Relaxed structures: P63/mmc MoTe2(0001) on Pa-3 MgSe2(110)

11 cells of MoTe2(0001) on 2 of MgSe2(110), with [5-4-10] along [1-10]; the film is strained by +2.2% and −4.2% in the plane and +1.1% along its normal. The learned potential PET-MAD placed the film on the substrate, for up to three pairs of terminations. DFT then relaxed up to 6 Å on each side of the interface, with the rest of the substrate held and the rest of the film rigid, and the same atoms of each slab alone.

The strained slab of P63/mmc MoTe2(0001) alone (44 Mo and 88 Te atoms), relaxed in r2SCAN+rVV10:
132
Lattice="0 9.1091 0 -12.8822 0 0 0 0 38.4" pbc="T T F"
Te -0.401 0.134 6.677
Te -9.771 0.962 6.677
Te -6.258 1.79 6.677
Te -2.744 2.618 6.677
Te -12.113 3.446 6.677
Te -8.599 4.274 6.677
Te -5.086 5.103 6.677
Te -1.573 5.931 6.677
Te -10.941 6.758 6.677
Te -7.428 7.587 6.678
Te -3.915 8.415 6.677
Mo -7.812 0.436 8.48
Mo -4.299 1.265 8.48
Mo -0.785 2.092 8.48
Mo -10.154 2.921 8.48
Mo -6.641 3.749 8.48
Mo -3.127 4.577 8.48
Mo -12.497 5.404 8.48
Mo -8.983 6.233 8.481
Mo -5.47 7.061 8.48
Mo -1.957 7.889 8.481
Mo -11.325 8.717 8.48
Te -0.402 0.134 10.286
Te -9.771 0.962 10.287
Te -6.259 1.79 10.287
Te -2.745 2.618 10.286
Te -12.114 3.446 10.287
Te -8.601 4.274 10.287
Te -5.087 5.102 10.287
Te -1.573 5.93 10.287
Te -10.943 6.758 10.287
Te -7.429 7.587 10.287
Te -3.916 8.415 10.287
Te -7.785 0.464 13.793
Te -4.272 1.292 13.793
Te -0.758 2.12 13.793
Te -10.127 2.948 13.793
Te -6.614 3.776 13.793
Te -3.101 4.604 13.793
Te -12.47 5.432 13.793
Te -8.956 6.261 13.793
Te -5.443 7.089 13.793
Te -1.93 7.917 13.793
Te -11.299 8.745 13.793
Mo -0.375 0.164 15.601
Mo -9.744 0.992 15.601
Mo -6.231 1.82 15.601
Mo -2.718 2.648 15.601
Mo -12.086 3.476 15.601
Mo -8.573 4.304 15.601
Mo -5.06 5.132 15.601
Mo -1.546 5.96 15.601
Mo -10.915 6.789 15.601
Mo -7.402 7.617 15.601
Mo -3.889 8.445 15.601
Te -7.785 0.463 17.409
Te -4.272 1.291 17.409
Te -0.758 2.119 17.409
Te -10.127 2.948 17.409
Te -6.614 3.776 17.409
Te -3.101 4.604 17.409
Te -12.47 5.432 17.409
Te -8.956 6.26 17.409
Te -5.443 7.088 17.409
Te -1.929 7.916 17.409
Te -11.298 8.744 17.409
Te -0.376 0.16 20.991
Te -9.745 0.988 20.991
Te -6.231 1.817 20.991
Te -2.718 2.645 20.991
Te -12.087 3.473 20.991
Te -8.574 4.301 20.991
Te -5.06 5.129 20.991
Te -1.547 5.957 20.991
Te -10.916 6.785 20.991
Te -7.402 7.613 20.991
Te -3.889 8.441 20.991
Mo -7.785 0.46 22.799
Mo -4.272 1.288 22.799
Mo -0.759 2.116 22.799
Mo -10.128 2.944 22.799
Mo -6.614 3.772 22.799
Mo -3.101 4.601 22.799
Mo -12.47 5.429 22.799
Mo -8.957 6.257 22.799
Mo -5.443 7.085 22.799
Mo -1.93 7.913 22.799
Mo -11.299 8.741 22.799
Te -0.375 0.16 24.608
Te -9.744 0.988 24.608
Te -6.231 1.816 24.608
Te -2.717 2.644 24.608
Te -12.086 3.472 24.608
Te -8.573 4.3 24.608
Te -5.06 5.128 24.608
Te -1.546 5.956 24.608
Te -10.915 6.784 24.608
Te -7.402 7.612 24.608
Te -3.889 8.441 24.608
Te -7.757 0.48 28.115
Te -4.243 1.308 28.115
Te -0.73 2.137 28.115
Te -10.099 2.965 28.115
Te -6.585 3.793 28.115
Te -3.072 4.621 28.115
Te -12.441 5.449 28.115
Te -8.928 6.277 28.115
Te -5.414 7.105 28.115
Te -1.901 7.933 28.115
Te -11.27 8.761 28.115
Mo -0.349 0.179 29.922
Mo -9.718 1.007 29.922
Mo -6.204 1.835 29.922
Mo -2.691 2.663 29.922
Mo -12.06 3.491 29.922
Mo -8.546 4.319 29.922
Mo -5.033 5.147 29.922
Mo -1.52 5.976 29.922
Mo -10.889 6.804 29.922
Mo -7.375 7.632 29.922
Mo -3.862 8.46 29.922
Te -7.756 0.479 31.723
Te -4.243 1.308 31.723
Te -0.73 2.136 31.723
Te -10.099 2.964 31.723
Te -6.585 3.792 31.723
Te -3.072 4.62 31.723
Te -12.441 5.448 31.723
Te -8.928 6.276 31.723
Te -5.414 7.104 31.723
Te -1.901 7.932 31.723
Te -11.27 8.76 31.723
